Relaxed structures: Pm-3m NdZn(110) on Cmcm Hf3AlN(010)

3 cells of NdZn(110) on 2 of Hf3AlN(010), with [1-11] along [100]; the film is strained by +4.2% and −1.2% in the plane and −1.2% along its normal. The learned potential PET-MAD placed the film on the substrate, for up to three pairs of terminations. DFT then relaxed up to 6 Å on each side of the interface, with the rest of the substrate held and the rest of the film rigid, and the same atoms of each slab alone.

The interface (12 Al, 36 Hf, 12 N, 15 Nd and 15 Zn atoms), relaxed in r2SCAN+rVV10:
90
Lattice="6.5896 0 0 0 8.834 0 0 0 43.2" pbc="T T F"
Al 0 6.622 7.299
Al 3.294 6.622 7.299
Al 1.644 2.212 7.545
Al 4.938 2.212 7.545
Hf 1.645 4.839 8.823
Hf 4.939 4.839 8.823
Hf 1.644 8.41 8.82
Hf 4.939 8.41 8.82
Hf 3.293 2.208 9.822
Hf 6.588 2.208 9.822
N 3.291 4.433 10.257
N 6.586 4.433 10.257
N 3.293 8.813 10.252
N 6.588 8.813 10.252
Hf 0.001 6.625 10.793
Hf 3.296 6.625 10.793
Hf 1.646 0.361 11.733
Hf 4.941 0.361 11.733
Hf 1.646 4.058 11.734
Hf 4.941 4.058 11.734
Al 0 2.208 13.15
Al 3.295 2.208 13.15
Al 1.647 6.625 13.079
Al 4.942 6.625 13.079
Hf 0 4.789 14.49
Hf 3.295 4.789 14.49
Hf 0 8.462 14.49
Hf 3.295 8.462 14.49
Hf 1.647 2.208 15.453
Hf 4.942 2.208 15.453
N 1.647 0 15.946
N 4.942 0 15.946
N 1.647 4.417 15.946
N 4.942 4.417 15.946
Hf 1.647 6.625 16.438
Hf 4.942 6.625 16.438
Hf 0 0.372 17.402
Hf 3.295 0.372 17.402
Hf 0 4.045 17.402
Hf 3.295 4.045 17.402
Al 1.635 2.211 18.749
Al 4.955 2.209 18.749
Al 0.002 6.62 18.72
Al 3.295 6.62 18.726
Hf 1.639 4.837 20.182
Hf 4.944 4.833 20.19
Hf 1.647 8.414 20.169
Hf 4.957 8.417 20.154
Hf 0.001 2.212 21.005
Hf 3.296 2.208 20.951
N 3.305 0.018 21.598
N 3.286 4.386 21.613
N 0.039 8.832 21.618
N 6.555 4.413 21.651
Hf 0.001 6.624 22.315
Hf 3.288 6.627 22.251
Hf 4.969 0.575 22.921
Hf 1.705 0.549 23.016
Hf 1.627 3.8 22.969
Hf 4.877 3.852 23.056
Zn 3.346 2.138 24.84
Zn 0.939 7.662 24.982
Zn 6.152 5.262 25.054
Nd 4.491 7.811 25.446
Nd 0.012 2.131 25.554
Nd 2.517 5.101 25.586
Nd 2.377 0.69 27.756
Nd 4.629 3.688 27.871
Nd 0.186 6.598 27.928
Zn 1.276 3.605 28.033
Zn 5.582 0.688 28.053
Zn 3.453 6.609 28.098
Nd 0.219 2.124 30.494
Zn 3.514 2.124 30.494
Nd 2.416 5.068 30.494
Zn 5.711 5.068 30.494
Zn 1.317 8.013 30.494
Nd 4.612 8.013 30.494
Nd 2.413 0.642 33.067
Nd 4.61 3.587 33.067
Nd 0.217 6.532 33.067
Zn 5.715 0.649 33.279
Zn 1.322 3.594 33.279
Zn 3.519 6.538 33.279
Zn 3.534 2.108 35.63
Zn 5.73 5.053 35.63
Zn 1.337 7.998 35.63
Nd 0.234 2.11 35.811
Nd 2.43 5.054 35.811
Nd 4.627 7.999 35.811

The strained slab of Pm-3m NdZn(110) alone (15 Nd and 15 Zn atoms), relaxed in r2SCAN+rVV10:
30
Lattice="6.5896 0 0 0 8.834 0 0 0 24" pbc="T T F"
Nd 0.256 2.078 6.959
Zn 3.551 2.078 7.04
Nd 2.452 5.023 6.959
Zn 5.748 5.022 7.04
Zn 1.355 7.967 7.04
Nd 4.649 7.967 6.959
Zn 5.743 0.609 9.392
Zn 1.35 3.553 9.392
Zn 3.546 6.498 9.392
Nd 2.448 0.608 9.487
Nd 4.644 3.553 9.487
Nd 0.251 6.497 9.487
Nd 0.25 2.082 11.995
Zn 3.545 2.082 11.995
Nd 2.447 5.027 11.995
Zn 5.741 5.027 11.995
Zn 1.348 7.972 11.995
Nd 4.643 7.972 11.995
Nd 2.444 0.601 14.568
Nd 4.641 3.546 14.568
Nd 0.247 6.49 14.568
Zn 5.746 0.608 14.779
Zn 1.353 3.552 14.779
Zn 3.55 6.497 14.779
Zn 3.564 2.067 17.131
Zn 5.761 5.012 17.131
Zn 1.368 7.956 17.131
Nd 0.264 2.068 17.312
Nd 2.461 5.013 17.312
Nd 4.657 7.958 17.312

The interface (12 Al, 36 Hf, 12 N, 15 Nd and 15 Zn atoms), relaxed in r2SCAN+rVV10:
90
Lattice="6.5896 0 0 0 8.834 0 0 0 43.2" pbc="T T F"
Hf 0.001 4.98 7.56
Hf 3.296 4.98 7.56
Hf 0.001 8.271 7.562
Hf 3.295 8.271 7.562
Hf 1.648 2.208 8.374
Hf 4.943 2.208 8.374
N 1.647 4.468 8.924
N 4.942 4.468 8.924
N 1.648 8.783 8.928
N 4.943 8.783 8.928
Hf 1.651 6.625 9.559
Hf 4.946 6.625 9.559
Hf 0.002 0.398 10.374
Hf 3.297 0.398 10.374
Hf 0.001 4.018 10.369
Hf 3.296 4.018 10.369
Al 1.65 2.21 11.808
Al 4.945 2.21 11.808
Al 0.004 6.624 11.806
Al 3.299 6.624 11.806
Hf 1.647 4.789 13.144
Hf 4.942 4.789 13.144
Hf 1.647 8.462 13.144
Hf 4.942 8.462 13.144
Hf 0 2.208 14.107
Hf 3.295 2.208 14.107
N 0 0 14.6
N 3.295 0 14.6
N 0 4.417 14.6
N 3.295 4.417 14.6
Hf 0 6.625 15.092
Hf 3.295 6.625 15.092
Hf 1.647 0.372 16.056
Hf 4.942 0.372 16.056
Hf 1.647 4.045 16.056
Hf 4.942 4.045 16.056
Al 1.647 6.625 17.396
Al 4.942 6.625 17.396
Al 0 2.208 17.466
Al 3.295 2.208 17.466
Hf 3.307 4.783 18.779
Hf 6.582 4.777 18.801
Hf 3.3 8.465 18.795
Hf 6.584 8.472 18.816
Hf 1.642 2.203 19.756
Hf 4.941 2.203 19.756
N 1.642 4.412 20.247
N 1.635 0.007 20.27
N 4.946 0.003 20.287
N 4.955 4.415 20.262
Hf 1.633 6.617 20.67
Hf 4.972 6.628 20.783
Hf 3.29 4.047 21.646
Hf 3.285 0.368 21.684
Hf 0.009 3.992 21.726
Hf 6.578 0.405 21.759
Al 3.187 6.623 22.988
Al 1.736 2.216 23.119
Al 0.167 6.609 23.069
Al 4.773 2.25 23.192
Zn 5.061 4.853 24.09
Zn 1.635 8.496 24.217
Nd 4.836 8.048 25.014
Nd 1.939 4.846 25.057
Zn 3.17 1.778 25.176
Nd 6.554 2.111 25.557
Nd 2.133 0.335 27.628
Nd 4.208 3.373 27.676
Zn 3.257 6.332 27.7
Nd 6.431 6.278 27.665
Zn 5.427 0.414 27.823
Zn 1.101 3.443 27.884
Zn 3.194 1.965 30.254
Nd 6.488 1.965 30.254
Nd 2.095 4.91 30.254
Zn 5.39 4.91 30.254
Zn 0.997 7.854 30.254
Nd 4.292 7.854 30.254
Nd 2.093 0.484 32.826
Nd 4.289 3.428 32.826
Nd 6.486 6.373 32.826
Zn 5.395 0.49 33.038
Zn 1.002 3.435 33.038
Zn 3.198 6.38 33.038
Zn 3.213 1.95 35.389
Zn 5.41 4.894 35.389
Zn 1.017 7.839 35.389
Nd 6.503 1.951 35.571
Nd 2.11 4.896 35.571
Nd 4.306 7.84 35.571

The interface (12 Al, 36 Hf, 12 N, 15 Nd and 15 Zn atoms), relaxed in r2SCAN+rVV10:
90
Lattice="6.5896 0 0 0 8.834 0 0 0 43.2" pbc="T T F"
Al 0.001 6.626 6.968
Al 3.296 6.626 6.968
Hf 1.644 4.839 8.505
Hf 4.939 4.839 8.505
Hf 1.645 8.414 8.505
Hf 4.939 8.414 8.505
Hf 3.291 2.208 9.493
Hf 6.586 2.208 9.493
N 3.292 4.44 9.951
N 6.587 4.44 9.951
N 3.293 8.807 9.954
N 6.587 8.807 9.954
Hf 0.001 6.624 10.464
Hf 3.296 6.624 10.464
Hf 1.646 0.366 11.404
Hf 4.941 0.366 11.404
Hf 1.647 4.05 11.401
Hf 4.942 4.05 11.401
Al 0 2.208 12.826
Al 3.295 2.208 12.826
Al 1.647 6.625 12.756
Al 4.942 6.625 12.756
Hf 0 4.789 14.167
Hf 3.295 4.789 14.167
Hf 0 8.462 14.167
Hf 3.295 8.462 14.167
Hf 1.647 2.208 15.13
Hf 4.942 2.208 15.13
N 1.647 0 15.622
N 4.942 0 15.622
N 1.647 4.417 15.622
N 4.942 4.417 15.622
Hf 1.647 6.625 16.115
Hf 4.942 6.625 16.115
Hf 0 0.372 17.078
Hf 3.295 0.372 17.078
Hf 0 4.045 17.078
Hf 3.295 4.045 17.078
Al 3.296 6.623 18.427
Al 6.587 6.625 18.423
Al 1.647 2.209 18.495
Al 4.942 2.208 18.494
Hf 1.642 4.784 19.808
Hf 4.948 4.769 19.817
Hf 1.64 8.472 19.818
Hf 4.938 8.477 19.807
Hf 0.006 2.202 20.845
Hf 3.287 2.205 20.831
N 3.318 4.416 21.262
N 6.577 4.441 21.291
N 0.009 8.808 21.28
N 3.283 8.83 21.264
Hf 3.304 6.618 21.7
Hf 6.534 6.627 21.748
Hf 4.929 0.318 22.697
Hf 1.668 4.105 22.677
Hf 1.66 0.258 22.76
Hf 4.935 4.101 22.768
Al 0.068 2.213 23.978
Al 3.276 2.203 24.167
Zn 0.473 6.976 24.52
Nd 3.771 6.613 25.007
Zn 1.907 0.738 25.685
Zn 4.818 3.532 25.702
Nd 1.288 4.114 25.895
Nd 5.399 0.475 26.001
Nd 1.134 7.946 28.134
Zn 0.125 2.184 28.175
Nd 5.509 5.122 28.223
Nd 3.308 2.153 28.287
Zn 4.186 7.858 28.31
Zn 2.494 5.242 28.37
Zn 2.227 0.722 30.828
Nd 5.522 0.722 30.828
Nd 1.129 3.666 30.828
Zn 4.424 3.666 30.828
Zn 0.031 6.611 30.828
Nd 3.326 6.611 30.828
Nd 3.323 2.185 33.4
Nd 5.519 5.13 33.4
Nd 1.127 8.074 33.4
Zn 0.035 2.192 33.612
Zn 2.232 5.136 33.612
Zn 4.428 8.081 33.612
Zn 2.247 0.707 35.963
Zn 4.443 3.651 35.963
Zn 0.05 6.596 35.963
Nd 5.536 0.708 36.144
Nd 1.143 3.652 36.144
Nd 3.34 6.597 36.144
